Relaxed structures from a DFT study of CH4 adsorbed on bare NiAl(110)

They can include metastable forms and reference structures, such as a clean host or a free molecule. Learned potentials proposed many of the starting structures, and made any amorphous part.

A slab (Al32CH4Ni32), relaxed in r2SCAN+rVV10 with the first 32 atoms held:
69
Lattice="11.4299 0 0 -5.7149 8.0822 0 0 0 23" pbc="T T F"
Al 1.429 0 5
Al 4.286 0 5
Al 7.144 0 5
Al 10.001 0 5
Ni 0 2.021 5
Ni 2.857 2.021 5
Ni 5.715 2.021 5
Ni 8.572 2.021 5
Al -1.429 4.041 5
Al 1.429 4.041 5
Al 4.286 4.041 5
Al 7.144 4.041 5
Ni -2.857 6.062 5
Ni 0 6.062 5
Ni 2.857 6.062 5
Ni 5.715 6.062 5
Ni 0 0 7.021
Ni 2.857 0 7.021
Ni 5.715 0 7.021
Ni 8.572 0 7.021
Al -1.429 2.021 7.021
Al 1.429 2.021 7.021
Al 4.286 2.021 7.021
Al 7.144 2.021 7.021
Ni -2.857 4.041 7.021
Ni 0 4.041 7.021
Ni 2.857 4.041 7.021
Ni 5.715 4.041 7.021
Al -4.286 6.062 7.021
Al -1.429 6.062 7.021
Al 1.429 6.062 7.021
Al 4.286 6.062 7.021
Al 1.429 0.001 9.041
Al 4.286 0 9.043
Al 7.143 0.001 9.041
Al 10.001 0.001 9.042
Ni 0 2.021 9.013
Ni 2.858 2.021 9.014
Ni 5.715 2.021 9.014
Ni 8.572 2.021 9.014
Al -1.429 4.041 9.042
Al 1.428 4.041 9.042
Al 4.286 4.041 9.041
Al 7.144 4.041 9.042
Ni -2.857 6.062 9.014
Ni 0 6.062 9.014
Ni 2.857 6.062 9.013
Ni 5.716 6.062 9.013
Ni 0.001 -0.001 10.945
Ni 2.856 0 10.947
Ni 5.716 0 10.947
Ni 8.571 -0.001 10.945
Ni -2.858 4.041 10.947
Ni 0 4.041 10.947
Ni 2.858 4.042 10.946
Ni 5.714 4.042 10.946
Al -1.429 2.02 11.141
Al 1.429 2.021 11.142
Al 4.286 2.021 11.142
Al 7.144 2.021 11.143
Al -4.286 6.061 11.141
Al -1.429 6.062 11.141
Al 1.428 6.061 11.142
Al 4.286 6.062 11.136
H 4.417 5.598 14.379
H 3.497 7.121 14.393
H 5.272 7.158 14.383
C 4.398 6.622 14.749
H 4.403 6.612 15.838

A slab (Al32CH4Ni32), relaxed in r2SCAN+rVV10 with the first 32 atoms held:
69
Lattice="11.4299 0 0 -5.7149 8.0822 0 0 0 23" pbc="T T F"
Al 1.429 0 5
Al 4.286 0 5
Al 7.144 0 5
Al 10.001 0 5
Ni 0 2.021 5
Ni 2.857 2.021 5
Ni 5.715 2.021 5
Ni 8.572 2.021 5
Al -1.429 4.041 5
Al 1.429 4.041 5
Al 4.286 4.041 5
Al 7.144 4.041 5
Ni -2.857 6.062 5
Ni 0 6.062 5
Ni 2.857 6.062 5
Ni 5.715 6.062 5
Ni 0 0 7.021
Ni 2.857 0 7.021
Ni 5.715 0 7.021
Ni 8.572 0 7.021
Al -1.429 2.021 7.021
Al 1.429 2.021 7.021
Al 4.286 2.021 7.021
Al 7.144 2.021 7.021
Ni -2.857 4.041 7.021
Ni 0 4.041 7.021
Ni 2.857 4.041 7.021
Ni 5.715 4.041 7.021
Al -4.286 6.062 7.021
Al -1.429 6.062 7.021
Al 1.429 6.062 7.021
Al 4.286 6.062 7.021
Al 1.429 0 9.042
Al 4.286 0 9.042
Al 7.144 0 9.042
Al 10.001 0 9.041
Ni 0 2.021 9.014
Ni 2.857 2.02 9.013
Ni 5.715 2.02 9.013
Ni 8.572 2.021 9.014
Al -1.429 4.041 9.043
Al 1.428 4.041 9.042
Al 4.286 4.041 9.042
Al 7.144 4.041 9.041
Ni -2.857 6.062 9.014
Ni 0 6.062 9.014
Ni 2.856 6.062 9.013
Ni 5.716 6.061 9.013
Ni -0.001 0 10.946
Ni 2.858 0.001 10.947
Ni 5.715 0 10.947
Ni 8.573 0 10.946
Ni 0.001 4.041 10.947
Ni 2.857 4.042 10.946
Ni 5.717 4.042 10.945
Ni 8.571 4.042 10.947
Al -1.429 2.021 11.142
Al 1.429 2.021 11.142
Al 4.287 2.021 11.14
Al 7.144 2.021 11.142
Al -4.285 6.063 11.141
Al -1.429 6.062 11.142
Al 1.429 6.063 11.143
Al 4.285 6.063 11.136
H 5.509 4.521 14.328
H 3.74 4.652 14.38
H 4.742 6.118 14.479
C 4.672 5.067 14.76
H 4.696 4.981 15.845

A slab (Al32CH4Ni32), relaxed in r2SCAN+rVV10 with the first 32 atoms held:
69
Lattice="11.4299 0 0 -5.7149 8.0822 0 0 0 23" pbc="T T F"
Al 1.429 0 5
Al 4.286 0 5
Al 7.144 0 5
Al 10.001 0 5
Ni 0 2.021 5
Ni 2.857 2.021 5
Ni 5.715 2.021 5
Ni 8.572 2.021 5
Al -1.429 4.041 5
Al 1.429 4.041 5
Al 4.286 4.041 5
Al 7.144 4.041 5
Ni -2.857 6.062 5
Ni 0 6.062 5
Ni 2.857 6.062 5
Ni 5.715 6.062 5
Ni 0 0 7.021
Ni 2.857 0 7.021
Ni 5.715 0 7.021
Ni 8.572 0 7.021
Al -1.429 2.021 7.021
Al 1.429 2.021 7.021
Al 4.286 2.021 7.021
Al 7.144 2.021 7.021
Ni -2.857 4.041 7.021
Ni 0 4.041 7.021
Ni 2.857 4.041 7.021
Ni 5.715 4.041 7.021
Al -4.286 6.062 7.021
Al -1.429 6.062 7.021
Al 1.429 6.062 7.021
Al 4.286 6.062 7.021
Al 1.428 0 9.042
Al 4.286 0 9.041
Al 7.144 0 9.041
Al 10.001 0 9.043
Ni 0 2.021 9.014
Ni 2.857 2.021 9.013
Ni 5.715 2.021 9.014
Ni 8.572 2.021 9.014
Al -1.429 4.042 9.042
Al 1.428 4.042 9.042
Al 4.286 4.042 9.041
Al 7.144 4.042 9.042
Ni -2.858 6.062 9.014
Ni 0 6.062 9.013
Ni 2.857 6.062 9.014
Ni 5.715 6.062 9.014
Ni 0 0 10.947
Ni 2.857 0.001 10.946
Ni 5.716 0.002 10.945
Ni 8.571 0.001 10.947
Ni -2.858 4.042 10.947
Ni 0 4.042 10.947
Ni 2.858 4.041 10.946
Ni 5.714 4.041 10.946
Al -1.429 2.021 11.141
Al 1.428 2.022 11.141
Al 4.286 2.022 11.137
Al 7.144 2.022 11.141
Al -4.286 6.062 11.142
Al -1.429 6.063 11.142
Al 1.428 6.062 11.143
Al 4.286 6.062 11.142
H 5.322 0.855 14.37
H 3.618 1.351 14.435
H 4.901 2.583 14.397
C 4.627 1.595 14.765
H 4.664 1.59 15.852

A slab (Al32CH4Ni32), relaxed in rev-vdW-DF2 with the first 32 atoms held:
69
Lattice="11.5225 0 0 -5.7612 8.1476 0 0 0 23.1863" pbc="T T F"
Al 1.441 0 5.04
Al 4.321 0 5.04
Al 7.202 0 5.04
Al 10.082 0 5.04
Ni 0 2.037 5.04
Ni 2.88 2.037 5.04
Ni 5.761 2.037 5.04
Ni 8.641 2.037 5.04
Al -1.441 4.074 5.04
Al 1.441 4.074 5.04
Al 4.321 4.074 5.04
Al 7.202 4.074 5.04
Ni -2.88 6.111 5.04
Ni 0 6.111 5.04
Ni 2.88 6.111 5.04
Ni 5.761 6.111 5.04
Ni 0 0 7.078
Ni 2.88 0 7.078
Ni 5.761 0 7.078
Ni 8.641 0 7.078
Al -1.441 2.037 7.078
Al 1.441 2.037 7.078
Al 4.321 2.037 7.078
Al 7.202 2.037 7.078
Ni -2.88 4.074 7.078
Ni 0 4.074 7.078
Ni 2.88 4.074 7.078
Ni 5.761 4.074 7.078
Al -4.321 6.111 7.078
Al -1.441 6.111 7.078
Al 1.441 6.111 7.078
Al 4.321 6.111 7.078
Al 1.441 0 9.117
Al 4.321 0 9.118
Al 7.201 0 9.117
Al 10.082 0.001 9.117
Ni 0 2.037 9.082
Ni 2.881 2.037 9.083
Ni 5.761 2.037 9.083
Ni 8.642 2.037 9.082
Al -1.44 4.074 9.118
Al 1.44 4.074 9.118
Al 4.321 4.074 9.117
Al 7.202 4.074 9.118
Ni -2.881 6.111 9.083
Ni 0 6.111 9.082
Ni 2.88 6.111 9.082
Ni 5.762 6.111 9.081
Ni 0.001 -0.001 11.039
Ni 2.88 0 11.04
Ni 5.762 0 11.04
Ni 8.641 -0.001 11.038
Ni -2.881 4.074 11.04
Ni 0 4.074 11.04
Ni 2.881 4.074 11.039
Ni 5.761 4.074 11.039
Al -1.441 2.036 11.242
Al 1.44 2.037 11.242
Al 4.321 2.037 11.242
Al 7.202 2.037 11.243
Al -4.321 6.11 11.242
Al -1.44 6.111 11.242
Al 1.44 6.11 11.242
Al 4.321 6.111 11.236
H 4.144 5.591 14.566
H 5.122 7.092 14.629
H 3.336 7.19 14.595
C 4.193 6.613 14.964
H 4.171 6.578 16.059

A slab (Al32CH4Ni32), relaxed in vdW-DF2 with the first 32 atoms held:
69
Lattice="11.7522 0 0 -5.8761 8.3101 0 0 0 23.6486" pbc="T T F"
Al 1.469 0 5.141
Al 4.407 0 5.141
Al 7.346 0 5.141
Al 10.283 0 5.141
Ni 0 2.078 5.141
Ni 2.938 2.078 5.141
Ni 5.876 2.078 5.141
Ni 8.814 2.078 5.141
Al -1.469 4.155 5.141
Al 1.469 4.155 5.141
Al 4.407 4.155 5.141
Al 7.346 4.155 5.141
Ni -2.938 6.233 5.141
Ni 0 6.233 5.141
Ni 2.938 6.233 5.141
Ni 5.876 6.233 5.141
Ni 0 0 7.219
Ni 2.938 0 7.219
Ni 5.876 0 7.219
Ni 8.814 0 7.219
Al -1.469 2.078 7.219
Al 1.469 2.078 7.219
Al 4.407 2.078 7.219
Al 7.346 2.078 7.219
Ni -2.938 4.155 7.219
Ni 0 4.155 7.219
Ni 2.938 4.155 7.219
Ni 5.876 4.155 7.219
Al -4.407 6.233 7.219
Al -1.469 6.233 7.219
Al 1.469 6.233 7.219
Al 4.407 6.233 7.219
Al 1.47 0 9.311
Al 4.407 0 9.312
Al 7.344 0 9.311
Al 10.283 0.001 9.311
Ni 0 2.078 9.252
Ni 2.938 2.078 9.253
Ni 5.876 2.078 9.253
Ni 8.814 2.078 9.252
Al -1.469 4.155 9.312
Al 1.469 4.155 9.312
Al 4.407 4.155 9.311
Al 7.346 4.155 9.312
Ni -2.938 6.233 9.253
Ni 0 6.233 9.252
Ni 2.937 6.233 9.251
Ni 5.877 6.233 9.251
Ni 0.002 0 11.277
Ni 2.937 0 11.28
Ni 5.877 0 11.28
Ni 8.813 -0.001 11.278
Ni -2.938 4.155 11.28
Ni 0 4.155 11.28
Ni 2.938 4.155 11.279
Ni 5.876 4.155 11.279
Al -1.469 2.077 11.474
Al 1.469 2.078 11.476
Al 4.407 2.078 11.476
Al 7.346 2.078 11.476
Al -4.407 6.232 11.476
Al -1.469 6.233 11.475
Al 1.469 6.232 11.476
Al 4.407 6.231 11.465
H 3.586 7.772 14.917
H 5.364 7.783 14.897
H 4.485 6.238 14.994
C 4.482 7.285 15.301
H 4.494 7.342 16.389
